Relaxed structures from a DFT study of the etch step *NH2 + *NH → *N + NH3(g) (NH3 forming from NH2 and a neighbouring NH; once the site has reacted with 3 HCl) on bare AlN(10-10)

They can include metastable forms and reference structures, such as a clean host or a free molecule. Learned potentials proposed many of the starting structures, and made any amorphous part.

A slab (Al48ClHN48), relaxed in r2SCAN+rVV10 with the first 48 atoms held:
98
Lattice="10.556 0 0 -4.6852 8.7729 0 0 0 25" pbc="T T F"
N 8.3 0.931 6.001
N 0.482 2.393 6
N 3.22 3.856 6
N 5.958 5.318 6
N -1.861 6.78 6
N 0.877 8.242 6
Al 1.306 0.851 6.201
Al 4.044 2.313 6.201
Al 6.782 3.775 6.202
Al -1.037 5.237 6.201
Al 1.701 6.699 6.201
Al 4.439 8.161 6.201
Al 6.656 0.716 6.763
N 3.024 0.928 6.84
Al -1.162 2.178 6.763
N 5.762 2.39 6.84
Al 1.576 3.64 6.763
N -2.057 3.853 6.84
Al 4.313 5.102 6.763
N 0.681 5.315 6.84
Al -3.505 6.564 6.763
N 3.419 6.777 6.84
Al -0.767 8.026 6.763
N -4.399 8.239 6.84
N 6.92 0.221 8.64
N -0.898 1.683 8.64
N 1.84 3.146 8.64
N 4.577 4.608 8.64
N -3.241 6.07 8.64
N -0.503 7.532 8.64
Al -0.009 0.019 8.68
Al 2.728 1.482 8.68
Al 5.466 2.944 8.681
Al -2.352 4.406 8.681
Al 0.386 5.868 8.68
Al 3.124 7.33 8.68
Al 5.277 0.003 9.512
N 1.644 0.218 9.535
Al 8.015 1.465 9.512
N 4.381 1.68 9.535
Al 0.197 2.927 9.512
N 7.119 3.143 9.536
Al 2.934 4.389 9.512
N -0.699 4.605 9.535
Al 5.673 5.851 9.512
N 2.039 6.067 9.535
Al -2.146 7.314 9.512
N 4.777 7.529 9.535
Al 1.362 0.746 11.336
N 8.303 0.957 11.328
Al 4.1 2.199 11.346
N 0.472 2.412 11.317
Al 6.839 3.653 11.343
N 3.197 3.867 11.328
Al -0.972 5.116 11.344
N 5.938 5.332 11.321
Al 1.77 6.583 11.343
N -1.871 6.799 11.321
Al 4.502 8.051 11.346
N 0.876 8.266 11.321
Al 6.651 0.756 12.181
N 2.998 0.942 12.231
Al -1.163 2.226 12.21
N 5.741 2.41 12.219
Al 1.536 3.667 12.21
N 8.48 3.876 12.199
Al 4.282 5.129 12.182
N 0.673 5.343 12.199
Al 7.028 6.59 12.161
N 3.413 6.805 12.218
Al -0.776 8.06 12.161
N -4.396 8.268 12.231
N 6.95 0.205 14.023
N -0.861 1.688 14.032
N 1.815 3.118 14.032
N 4.574 4.573 14.023
N 7.303 6.033 13.987
N -0.466 7.521 13.987
Al 2.766 1.495 14.061
Al 5.485 2.907 14.099
Al 8.224 4.355 14.063
Al 0.416 5.823 14.063
Al 3.143 7.294 14.099
Al 5.829 8.769 14.061
Al 5.597 5.953 14.65
Al -2.128 7.28 14.645
Al 5.235 0.122 14.65
Al 7.981 1.589 14.677
Al 2.851 4.487 14.677
N 7.129 3.122 14.845
N -0.725 4.654 14.818
N 2.05 6.048 14.845
N 1.696 0.119 14.882
N 4.387 1.652 14.862
Al 0.125 3.061 14.949
N 4.797 7.509 14.862
H 1.523 0.445 15.839
Cl 0.508 2.347 16.971

A slab (Al48ClHN48), relaxed in r2SCAN+rVV10 with the first 48 atoms held:
98
Lattice="10.556 0 0 -4.6852 8.7729 0 0 0 25" pbc="T T F"
N 8.3 0.931 6.001
N 0.482 2.393 6
N 3.22 3.856 6
N 5.958 5.318 6
N -1.861 6.78 6
N 0.877 8.242 6
Al 1.306 0.851 6.201
Al 4.044 2.313 6.201
Al 6.782 3.775 6.202
Al -1.037 5.237 6.201
Al 1.701 6.699 6.201
Al 4.439 8.161 6.201
Al 6.656 0.716 6.763
N 3.024 0.928 6.84
Al -1.162 2.178 6.763
N 5.762 2.39 6.84
Al 1.576 3.64 6.763
N -2.057 3.853 6.84
Al 4.313 5.102 6.763
N 0.681 5.315 6.84
Al -3.505 6.564 6.763
N 3.419 6.777 6.84
Al -0.767 8.026 6.763
N -4.399 8.239 6.84
N 6.92 0.221 8.64
N -0.898 1.683 8.64
N 1.84 3.146 8.64
N 4.577 4.608 8.64
N -3.241 6.07 8.64
N -0.503 7.532 8.64
Al -0.009 0.019 8.68
Al 2.728 1.482 8.68
Al 5.466 2.944 8.681
Al -2.352 4.406 8.681
Al 0.386 5.868 8.68
Al 3.124 7.33 8.68
Al 5.277 0.003 9.512
N 1.644 0.218 9.535
Al 8.015 1.465 9.512
N 4.381 1.68 9.535
Al 0.197 2.927 9.512
N 7.119 3.143 9.536
Al 2.934 4.389 9.512
N -0.699 4.605 9.535
Al 5.673 5.851 9.512
N 2.039 6.067 9.535
Al -2.146 7.314 9.512
N 4.777 7.529 9.535
Al 1.366 0.738 11.334
N 8.29 0.946 11.326
Al 4.108 2.192 11.344
N 0.471 2.414 11.324
Al 6.837 3.662 11.346
N 3.214 3.872 11.325
Al -0.976 5.124 11.344
N 5.95 5.343 11.326
Al 1.764 6.592 11.345
N -1.87 6.797 11.314
Al 4.503 8.042 11.343
N 0.859 8.264 11.326
Al 6.632 0.747 12.185
N 3.001 0.942 12.216
Al 9.367 2.219 12.171
N 5.744 2.413 12.219
Al 1.557 3.686 12.17
N 8.48 3.877 12.208
Al 4.3 5.139 12.184
N 0.672 5.345 12.207
Al -3.502 6.595 12.2
N 3.409 6.804 12.219
Al -0.793 8.04 12.201
N -4.399 8.266 12.217
N 6.929 0.198 14.027
Al 2.785 1.467 14.036
N -0.88 1.65 14.016
N 1.856 3.114 14.015
N 4.592 4.586 14.026
N -3.224 6.073 14.015
N -0.513 7.518 14.015
Al 5.842 8.736 14.038
Al 5.484 2.908 14.1
Al 8.206 4.39 14.084
Al 0.4 5.857 14.085
Al 3.143 7.296 14.101
Al 0.121 3.068 14.612
Al 5.208 0.099 14.678
Al 7.951 1.584 14.659
Al 2.871 4.509 14.659
Al 5.63 5.962 14.676
N 1.656 0.197 14.845
N 7.131 3.126 14.844
N -0.694 4.595 14.804
N 2.047 6.049 14.849
N 4.388 1.654 14.859
Al -2.132 7.287 14.936
N 4.794 7.509 14.861
H 1.534 0.423 15.834
Cl -1.959 6.955 17.044

A slab (Al48Cl2H2N48), relaxed in r2SCAN+rVV10 with the first 48 atoms held:
100
Lattice="10.556 0 0 -4.6852 8.7729 0 0 0 25" pbc="T T F"
N 8.3 0.931 6.001
N 0.482 2.393 6
N 3.22 3.856 6
N 5.958 5.318 6
N -1.861 6.78 6
N 0.877 8.242 6
Al 1.306 0.851 6.201
Al 4.044 2.313 6.201
Al 6.782 3.775 6.202
Al -1.037 5.237 6.201
Al 1.701 6.699 6.201
Al 4.439 8.161 6.201
Al 6.656 0.716 6.763
N 3.024 0.928 6.84
Al -1.162 2.178 6.763
N 5.762 2.39 6.84
Al 1.576 3.64 6.763
N -2.057 3.853 6.84
Al 4.313 5.102 6.763
N 0.681 5.315 6.84
Al -3.505 6.564 6.763
N 3.419 6.777 6.84
Al -0.767 8.026 6.763
N -4.399 8.239 6.84
N 6.92 0.221 8.64
N -0.898 1.683 8.64
N 1.84 3.146 8.64
N 4.577 4.608 8.64
N -3.241 6.07 8.64
N -0.503 7.532 8.64
Al -0.009 0.019 8.68
Al 2.728 1.482 8.68
Al 5.466 2.944 8.681
Al -2.352 4.406 8.681
Al 0.386 5.868 8.68
Al 3.124 7.33 8.68
Al 5.277 0.003 9.512
N 1.644 0.218 9.535
Al 8.015 1.465 9.512
N 4.381 1.68 9.535
Al 0.197 2.927 9.512
N 7.119 3.143 9.536
Al 2.934 4.389 9.512
N -0.699 4.605 9.535
Al 5.673 5.851 9.512
N 2.039 6.067 9.535
Al -2.146 7.314 9.512
N 4.777 7.529 9.535
Al 1.365 0.741 11.337
N 8.293 0.942 11.329
Al 4.104 2.19 11.349
N 0.474 2.408 11.311
Al 6.819 3.662 11.323
N 3.215 3.868 11.329
Al -0.98 5.13 11.325
N 5.952 5.356 11.336
Al 1.774 6.605 11.323
N -1.873 6.803 11.326
Al 4.508 8.043 11.349
N 0.848 8.268 11.336
N 8.479 3.857 12.147
N 0.688 5.334 12.146
Al 6.635 0.749 12.194
N 2.986 0.952 12.248
Al -1.169 2.21 12.183
N 5.743 2.416 12.219
Al 1.552 3.663 12.183
Al 4.297 5.138 12.194
Al -3.497 6.61 12.236
N 3.408 6.806 12.218
Al -0.809 8.045 12.235
N -4.399 8.283 12.248
Al 8.138 4.277 13.943
Al 0.529 5.851 13.943
N 6.918 0.193 14.041
N -0.89 1.749 14.025
N 1.78 3.175 14.025
N 4.602 4.593 14.041
N -3.213 6.019 14.031
N -0.476 7.48 14.031
Al 10.489 0.033 14.054
Al 2.749 1.537 14.054
Al 5.475 2.905 14.101
Al 3.151 7.301 14.101
Al 5.185 0.101 14.688
Al 7.962 1.562 14.686
Al 2.883 4.487 14.686
N -0.792 4.779 14.714
Al 5.642 5.983 14.688
N 7.12 3.096 14.848
N 2.076 6.04 14.848
N 4.366 1.662 14.851
Al 0.075 3.155 14.914
N 4.8 7.531 14.851
N 1.52 0.449 15.001
Al -1.669 6.421 15.029
H -2.747 8.439 15.498
H 1.218 1.015 15.806
Cl 0.332 2.675 17.003
Cl -1.98 7.006 17.055

A slab (Al48Cl3H3N48), relaxed in r2SCAN+rVV10 with the first 48 atoms held:
102
Lattice="10.556 0 0 -4.6852 8.7729 0 0 0 25" pbc="T T F"
N 8.3 0.931 6.001
N 0.482 2.393 6
N 3.22 3.856 6
N 5.958 5.318 6
N -1.861 6.78 6
N 0.877 8.242 6
Al 1.306 0.851 6.201
Al 4.044 2.313 6.201
Al 6.782 3.775 6.202
Al -1.037 5.237 6.201
Al 1.701 6.699 6.201
Al 4.439 8.161 6.201
Al 6.656 0.716 6.763
N 3.024 0.928 6.84
Al -1.162 2.178 6.763
N 5.762 2.39 6.84
Al 1.576 3.64 6.763
N -2.057 3.853 6.84
Al 4.313 5.102 6.763
N 0.681 5.315 6.84
Al -3.505 6.564 6.763
N 3.419 6.777 6.84
Al -0.767 8.026 6.763
N -4.399 8.239 6.84
N 6.92 0.221 8.64
N -0.898 1.683 8.64
N 1.84 3.146 8.64
N 4.577 4.608 8.64
N -3.241 6.07 8.64
N -0.503 7.532 8.64
Al -0.009 0.019 8.68
Al 2.728 1.482 8.68
Al 5.466 2.944 8.681
Al -2.352 4.406 8.681
Al 0.386 5.868 8.68
Al 3.124 7.33 8.68
Al 5.277 0.003 9.512
N 1.644 0.218 9.535
Al 8.015 1.465 9.512
N 4.381 1.68 9.535
Al 0.197 2.927 9.512
N 7.119 3.143 9.536
Al 2.934 4.389 9.512
N -0.699 4.605 9.535
Al 5.673 5.851 9.512
N 2.039 6.067 9.535
Al -2.146 7.314 9.512
N 4.777 7.529 9.535
Al 1.37 0.738 11.338
N 8.29 0.946 11.324
Al 4.099 2.193 11.339
N 0.476 2.405 11.316
Al 6.822 3.659 11.321
N 3.211 3.869 11.33
Al -0.987 5.135 11.324
N 5.954 5.352 11.333
Al 1.771 6.608 11.321
N -1.869 6.814 11.333
Al 4.508 8.05 11.345
N 0.844 8.265 11.331
N 8.479 3.853 12.147
N 0.678 5.34 12.146
Al 6.632 0.733 12.201
Al -1.172 2.205 12.192
N 5.73 2.408 12.218
Al 1.543 3.672 12.179
Al 4.298 5.145 12.187
Al -3.496 6.61 12.235
N 3.413 6.807 12.204
N -4.396 8.289 12.25
N 3.003 0.954 12.262
Al -0.789 8.041 12.274
Al 8.14 4.271 13.946
Al 0.504 5.873 13.94
N 6.913 0.204 13.996
Al 2.709 1.519 14.025
N -0.898 1.753 14.044
Al 5.51 2.924 14.046
N 1.786 3.168 14.023
N 4.602 4.584 14.044
N 7.338 6.006 14.012
Al 10.48 0.036 14.057
Al 3.15 7.324 14.081
N -0.485 7.509 14.076
Al 2.867 4.519 14.646
Al 7.945 1.537 14.717
N -0.796 4.781 14.719
Al 5.649 5.983 14.698
N 7.115 3.09 14.85
N 2.068 6.058 14.799
N 4.799 7.527 14.838
N 4.368 1.656 14.86
Al 0.074 3.162 14.923
N 1.519 0.449 15.014
Al -1.69 6.421 15.041
Al 0.617 8.743 14.954
H -2.78 8.426 15.517
H 1.201 1.019 15.812
H 4.283 1.895 15.851
Cl 0.419 2.708 17.004
Cl -2.264 6.881 17.04
Cl 1.121 8.62 17.027

A slab (Al48Cl3H3N48), relaxed in r2SCAN+rVV10 with the first 48 atoms held:
102
Lattice="10.556 0 0 -4.6852 8.7729 0 0 0 25" pbc="T T F"
N 8.3 0.931 6.001
N 0.482 2.393 6
N 3.22 3.856 6
N 5.958 5.318 6
N -1.861 6.78 6
N 0.877 8.242 6
Al 1.306 0.851 6.201
Al 4.044 2.313 6.201
Al 6.782 3.775 6.202
Al -1.037 5.237 6.201
Al 1.701 6.699 6.201
Al 4.439 8.161 6.201
Al 6.656 0.716 6.763
N 3.024 0.928 6.84
Al -1.162 2.178 6.763
N 5.762 2.39 6.84
Al 1.576 3.64 6.763
N -2.057 3.853 6.84
Al 4.313 5.102 6.763
N 0.681 5.315 6.84
Al -3.505 6.564 6.763
N 3.419 6.777 6.84
Al -0.767 8.026 6.763
N -4.399 8.239 6.84
N 6.92 0.221 8.64
N -0.898 1.683 8.64
N 1.84 3.146 8.64
N 4.577 4.608 8.64
N -3.241 6.07 8.64
N -0.503 7.532 8.64
Al -0.009 0.019 8.68
Al 2.728 1.482 8.68
Al 5.466 2.944 8.681
Al -2.352 4.406 8.681
Al 0.386 5.868 8.68
Al 3.124 7.33 8.68
Al 5.277 0.003 9.512
N 1.644 0.218 9.535
Al 8.015 1.465 9.512
N 4.381 1.68 9.535
Al 0.197 2.927 9.512
N 7.119 3.143 9.536
Al 2.934 4.389 9.512
N -0.699 4.605 9.535
Al 5.673 5.851 9.512
N 2.039 6.067 9.535
Al -2.146 7.314 9.512
N 4.777 7.529 9.535
Al 1.358 0.741 11.341
N 8.296 0.945 11.326
Al 4.1 2.184 11.344
N 0.46 2.4 11.318
Al 6.823 3.659 11.322
N 3.21 3.865 11.32
Al -0.975 5.131 11.322
N 5.952 5.358 11.334
Al 1.774 6.612 11.323
N -1.867 6.808 11.324
Al 4.502 8.055 11.341
N 0.856 8.273 11.339
N 8.487 3.858 12.134
N 0.693 5.34 12.147
Al 6.648 0.762 12.215
N 2.982 0.943 12.245
Al 9.371 2.203 12.222
N 5.736 2.419 12.201
Al 1.546 3.66 12.173
Al 4.294 5.126 12.182
Al -3.49 6.61 12.222
N 3.426 6.808 12.23
Al -0.797 8.046 12.246
N -4.417 8.277 12.278
Al 8.156 4.26 13.925
Al 0.533 5.849 13.949
Al 10.496 0.091 14.048
N 6.937 0.217 14.025
Al 2.754 1.534 14.048
N 1.781 3.168 13.994
N 4.579 4.581 14.021
N -3.191 6.028 13.997
N -0.927 1.758 14.079
Al 5.476 2.89 14.073
Al 3.099 7.312 14.062
N -0.465 7.483 14.051
Al 5.218 0.105 14.707
Al 2.869 4.465 14.694
N -0.786 4.776 14.714
Al 5.716 5.838 14.683
N 4.368 1.656 14.836
N 7.085 3.159 14.824
N 2.09 6.037 14.849
Al 0.092 3.154 14.925
N 4.841 7.46 14.888
N 1.514 0.454 15.016
Al 7.924 1.571 14.97
Al -1.665 6.412 15.027
H -2.755 8.436 15.503
H 1.257 1.042 15.824
H 4.629 7.761 15.846
Cl 8.122 0.745 16.965
Cl 0.674 2.861 16.984
Cl -2.146 6.934 17.039

A slab (Al48Cl3H3N48), relaxed in r2SCAN+rVV10 with the first 48 atoms held:
102
Lattice="10.556 0 0 -4.6852 8.7729 0 0 0 25" pbc="T T F"
N 8.3 0.931 6.001
N 0.482 2.393 6
N 3.22 3.856 6
N 5.958 5.318 6
N -1.861 6.78 6
N 0.877 8.242 6
Al 1.306 0.851 6.201
Al 4.044 2.313 6.201
Al 6.782 3.775 6.202
Al -1.037 5.237 6.201
Al 1.701 6.699 6.201
Al 4.439 8.161 6.201
Al 6.656 0.716 6.763
N 3.024 0.928 6.84
Al -1.162 2.178 6.763
N 5.762 2.39 6.84
Al 1.576 3.64 6.763
N -2.057 3.853 6.84
Al 4.313 5.102 6.763
N 0.681 5.315 6.84
Al -3.505 6.564 6.763
N 3.419 6.777 6.84
Al -0.767 8.026 6.763
N -4.399 8.239 6.84
N 6.92 0.221 8.64
N -0.898 1.683 8.64
N 1.84 3.146 8.64
N 4.577 4.608 8.64
N -3.241 6.07 8.64
N -0.503 7.532 8.64
Al -0.009 0.019 8.68
Al 2.728 1.482 8.68
Al 5.466 2.944 8.681
Al -2.352 4.406 8.681
Al 0.386 5.868 8.68
Al 3.124 7.33 8.68
Al 5.277 0.003 9.512
N 1.644 0.218 9.535
Al 8.015 1.465 9.512
N 4.381 1.68 9.535
Al 0.197 2.927 9.512
N 7.119 3.143 9.536
Al 2.934 4.389 9.512
N -0.699 4.605 9.535
Al 5.673 5.851 9.512
N 2.039 6.067 9.535
Al -2.146 7.314 9.512
N 4.777 7.529 9.535
Al 1.363 0.735 11.338
N 8.294 0.946 11.33
Al 4.097 2.194 11.345
N 0.475 2.405 11.316
Al 6.818 3.665 11.322
N 3.212 3.872 11.324
Al -0.979 5.139 11.324
N 5.956 5.358 11.331
Al 1.775 6.601 11.321
N -1.884 6.806 11.333
Al 4.508 8.049 11.338
N 0.851 8.264 11.332
N 8.48 3.869 12.146
N 0.692 5.332 12.147
Al 6.628 0.753 12.187
N 2.98 0.953 12.249
Al -1.171 2.222 12.179
N 5.739 2.412 12.204
Al 1.558 3.663 12.192
Al 4.312 5.131 12.201
N 3.421 6.813 12.218
Al -0.81 8.045 12.234
Al -3.505 6.591 12.274
N -4.409 8.271 12.262
Al 8.134 4.31 13.94
Al 0.533 5.846 13.945
Al -0.03 0.056 14.025
N 6.926 0.188 14.044
N -0.888 1.74 14.024
N 1.782 3.184 14.044
N 4.595 4.605 13.996
Al 3.115 7.282 14.045
N -0.463 7.477 14.011
Al 2.751 1.546 14.057
Al 5.456 2.919 14.081
N 7.325 6.043 14.076
Al 7.945 1.593 14.646
Al 5.181 0.096 14.697
Al 2.914 4.488 14.717
N -0.792 4.784 14.719
N 4.37 1.661 14.838
N 7.11 3.113 14.799
N 2.085 6.041 14.85
Al 0.07 3.16 14.923
N 4.804 7.526 14.86
N 1.521 0.451 15.014
Al 5.686 5.813 14.954
Al -1.657 6.439 15.041
H -2.717 8.459 15.517
H 1.224 1.032 15.812
H 4.652 7.73 15.851
Cl 0.257 2.622 17.004
Cl 5.51 5.328 17.027
Cl -1.719 7.171 17.04

A slab (Al48Cl3N47), relaxed in r2SCAN+rVV10 with the first 48 atoms held:
98
Lattice="10.556 0 0 -4.6852 8.7729 0 0 0 25" pbc="T T F"
N 8.3 0.931 6.001
N 0.482 2.393 6
N 3.22 3.856 6
N 5.958 5.318 6
N -1.861 6.78 6
N 0.877 8.242 6
Al 1.306 0.851 6.201
Al 4.044 2.313 6.201
Al 6.782 3.775 6.202
Al -1.037 5.237 6.201
Al 1.701 6.699 6.201
Al 4.439 8.161 6.201
Al 6.656 0.716 6.763
N 3.024 0.928 6.84
Al -1.162 2.178 6.763
N 5.762 2.39 6.84
Al 1.576 3.64 6.763
N -2.057 3.852 6.84
Al 4.313 5.102 6.763
N 0.681 5.315 6.84
Al -3.505 6.564 6.763
N 3.419 6.777 6.84
Al -0.767 8.026 6.763
N -4.399 8.239 6.84
N 6.92 0.221 8.64
N -0.898 1.683 8.64
N 1.84 3.146 8.64
N 4.577 4.608 8.64
N -3.241 6.07 8.64
N -0.503 7.532 8.64
Al -0.01 0.019 8.68
Al 2.728 1.482 8.68
Al 5.466 2.944 8.681
Al -2.352 4.406 8.681
Al 0.386 5.868 8.68
Al 3.124 7.33 8.68
Al 5.277 0.003 9.512
N 1.644 0.218 9.535
Al 8.015 1.465 9.512
N 4.381 1.68 9.535
Al 0.197 2.927 9.512
N 7.119 3.143 9.536
Al 2.934 4.389 9.512
N -0.699 4.605 9.535
Al 5.673 5.851 9.512
N 2.038 6.067 9.535
Al -2.146 7.314 9.512
N 4.776 7.529 9.535
Al 1.364 0.742 11.338
N 8.295 0.942 11.331
Al 4.11 2.192 11.342
N 0.475 2.407 11.312
Al 6.821 3.665 11.323
N 3.214 3.865 11.329
Al -0.98 5.131 11.327
N 5.95 5.358 11.336
Al 1.77 6.605 11.323
N -1.874 6.806 11.327
Al 4.501 8.04 11.342
N 0.847 8.271 11.338
N 8.478 3.858 12.143
N 0.688 5.336 12.144
Al 6.637 0.749 12.198
N 2.988 0.951 12.249
Al -1.169 2.217 12.185
N 5.746 2.417 12.214
Al 1.548 3.668 12.184
Al 4.295 5.136 12.197
Al -3.493 6.602 12.247
N 3.405 6.804 12.214
Al -0.804 8.037 12.248
N -4.4 8.282 12.25
Al 8.152 4.288 13.947
Al 0.514 5.844 13.949
Al 10.401 0.011 14.018
N 6.926 0.192 14.043
Al 2.817 1.598 14.016
N -0.883 1.738 14.027
N 1.786 3.164 14.027
N 4.598 4.586 14.042
N 7.341 6.012 14.035
N -0.468 7.476 14.036
Al 5.497 2.912 14.096
Al 3.132 7.287 14.095
Al 5.196 0.09 14.695
Al 7.966 1.562 14.701
Al 2.881 4.486 14.701
N -0.789 4.773 14.697
Al 5.644 5.97 14.694
N 4.401 1.666 14.846
N 7.134 3.099 14.842
N 2.067 6.031 14.845
N 4.777 7.506 14.845
Al 0.079 3.149 14.955
Al -1.685 6.451 15.073
Cl 1.637 0.234 15.328
Cl 0.289 2.753 17.037
Cl -1.824 6.711 17.174

A slab (Al48Cl3N47), relaxed in r2SCAN+rVV10 with the first 48 atoms held:
98
Lattice="10.556 0 0 -4.6852 8.7729 0 0 0 25" pbc="T T F"
N 8.3 0.93 6
N 0.48 2.39 6
N 3.22 3.86 6
N 5.96 5.32 6
N -1.86 6.78 6
N 0.88 8.24 6
Al 1.31 0.85 6.2
Al 4.04 2.31 6.2
Al 6.78 3.77 6.2
Al -1.04 5.24 6.2
Al 1.7 6.7 6.2
Al 4.44 8.16 6.2
Al 6.66 0.72 6.76
N 3.02 0.93 6.84
Al -1.16 2.18 6.76
N 5.76 2.39 6.84
Al 1.58 3.64 6.76
N 8.496 3.85 6.84
Al 4.31 5.1 6.76
N 0.68 5.31 6.84
Al -3.5 6.56 6.76
N 3.42 6.78 6.84
Al -0.77 8.03 6.76
N -4.4 8.24 6.84
N 6.92 0.22 8.64
N 9.656 1.68 8.64
N 1.84 3.15 8.64
N 4.58 4.61 8.64
N -3.24 6.07 8.64
N -0.5 7.53 8.64
Al -0.01 0.02 8.68
Al 2.73 1.48 8.68
Al 5.47 2.94 8.68
Al -2.35 4.41 8.68
Al 0.39 5.87 8.68
Al 3.12 7.33 8.68
Al 5.28 0 9.51
N 1.64 0.22 9.53
Al 8.01 1.47 9.51
N 4.38 1.68 9.54
Al 0.2 2.93 9.51
N 7.12 3.14 9.54
Al 2.93 4.39 9.51
N -0.7 4.6 9.54
Al 5.67 5.85 9.51
N 2.04 6.07 9.53
Al -2.15 7.31 9.51
N 4.78 7.53 9.53
Al 1.363 0.743 11.336
N 8.294 0.942 11.328
Al 4.109 2.194 11.344
N 0.475 2.408 11.311
Al 6.82 3.665 11.325
N 3.212 3.867 11.329
Al -0.982 5.131 11.328
N 5.95 5.358 11.336
Al 1.77 6.605 11.321
N -1.876 6.806 11.327
Al 4.502 8.041 11.338
N 0.848 8.27 11.336
N 8.478 3.858 12.144
N 0.688 5.336 12.142
Al 6.637 0.75 12.196
N 2.988 0.952 12.249
Al -1.17 2.217 12.182
N 5.745 2.417 12.215
Al 1.546 3.668 12.184
Al 4.295 5.137 12.196
Al -3.494 6.602 12.246
N 3.406 6.806 12.211
Al -0.805 8.038 12.245
N -4.4 8.282 12.247
Al 8.152 4.288 13.948
Al 0.512 5.846 13.946
Al 10.4 0.011 14.014
N 6.926 0.193 14.041
Al 2.816 1.598 14.016
N -0.883 1.738 14.026
N 1.785 3.163 14.027
N 4.597 4.587 14.041
N 7.34 6.011 14.035
N -0.469 7.478 14.034
Al 5.496 2.913 14.097
Al 3.132 7.288 14.093
Al 5.195 0.092 14.694
Al 7.965 1.564 14.698
Al 2.88 4.486 14.699
N -0.789 4.774 14.695
Al 5.643 5.97 14.694
N 4.399 1.667 14.847
N 7.133 3.1 14.844
N 2.066 6.032 14.842
N 4.776 7.507 14.844
Al 0.078 3.149 14.954
Al -1.686 6.453 15.071
Cl 1.633 0.235 15.328
Cl 0.292 2.746 17.034
Cl -1.826 6.716 17.171

A slab (Al48Cl3N47), relaxed in r2SCAN+rVV10 with the first 48 atoms held:
98
Lattice="10.556 0 0 -4.6852 8.7729 0 0 0 25" pbc="T T F"
N 8.3 0.93 6
N 0.48 2.39 6
N 3.22 3.86 6
N 5.96 5.32 6
N -1.86 6.78 6
N 0.88 8.24 6
Al 1.31 0.85 6.2
Al 4.04 2.31 6.2
Al 6.78 3.77 6.2
Al -1.04 5.24 6.2
Al 1.7 6.7 6.2
Al 4.44 8.16 6.2
Al 6.66 0.72 6.76
N 3.02 0.93 6.84
Al -1.16 2.18 6.76
N 5.76 2.39 6.84
Al 1.58 3.64 6.76
N 8.496 3.85 6.84
Al 4.31 5.1 6.76
N 0.68 5.31 6.84
Al -3.5 6.56 6.76
N 3.42 6.78 6.84
Al -0.77 8.03 6.76
N -4.4 8.24 6.84
N 6.92 0.22 8.64
N 9.656 1.68 8.64
N 1.84 3.15 8.64
N 4.58 4.61 8.64
N -3.24 6.07 8.64
N -0.5 7.53 8.64
Al -0.01 0.02 8.68
Al 2.73 1.48 8.68
Al 5.47 2.94 8.68
Al -2.35 4.41 8.68
Al 0.39 5.87 8.68
Al 3.12 7.33 8.68
Al 5.28 0 9.51
N 1.64 0.22 9.53
Al 8.01 1.47 9.51
N 4.38 1.68 9.54
Al 0.2 2.93 9.51
N 7.12 3.14 9.54
Al 2.93 4.39 9.51
N -0.7 4.6 9.54
Al 5.67 5.85 9.51
N 2.04 6.07 9.53
Al -2.15 7.31 9.51
N 4.78 7.53 9.53
Al 1.362 0.742 11.333
N 8.285 0.934 11.308
Al 4.111 2.189 11.348
N 0.478 2.409 11.302
Al 6.816 3.663 11.324
N 3.205 3.863 11.341
Al -0.977 5.136 11.325
N 5.947 5.356 11.335
Al 1.77 6.609 11.328
N -1.866 6.811 11.326
Al 4.498 8.039 11.333
N 0.855 8.277 11.353
Al 9.367 2.214 12.139
N 8.478 3.869 12.131
Al 6.659 0.755 12.234
N 5.746 2.412 12.213
Al 1.537 3.66 12.194
Al 4.293 5.141 12.197
N 0.69 5.332 12.155
Al -3.488 6.6 12.235
N 3.403 6.811 12.221
N -4.395 8.269 12.228
N 2.982 0.954 12.261
Al -0.798 8.041 12.256
N -0.896 1.716 13.908
Al 8.143 4.291 13.934
Al 10.388 0.005 13.979
Al 2.817 1.587 14.032
N 4.599 4.579 14.032
Al 0.521 5.838 13.961
N -3.2 6.023 14.028
N 6.965 0.226 14.105
Al 5.509 2.903 14.089
N 1.759 3.149 14.089
Al 3.139 7.305 14.116
N -0.457 7.478 14.051
Al 5.219 0.098 14.71
Al 2.888 4.489 14.689
N -0.781 4.755 14.716
Al 5.656 5.956 14.685
N 7.132 3.116 14.826
N 4.797 7.495 14.839
Al 8.047 1.598 14.857
N 4.401 1.666 14.854
Al -0.015 3.08 14.882
N 2.075 6.031 14.856
Al -1.682 6.451 15.074
Cl 1.597 0.276 15.363
Cl -0.903 2.164 16.778
Cl -1.816 6.723 17.176
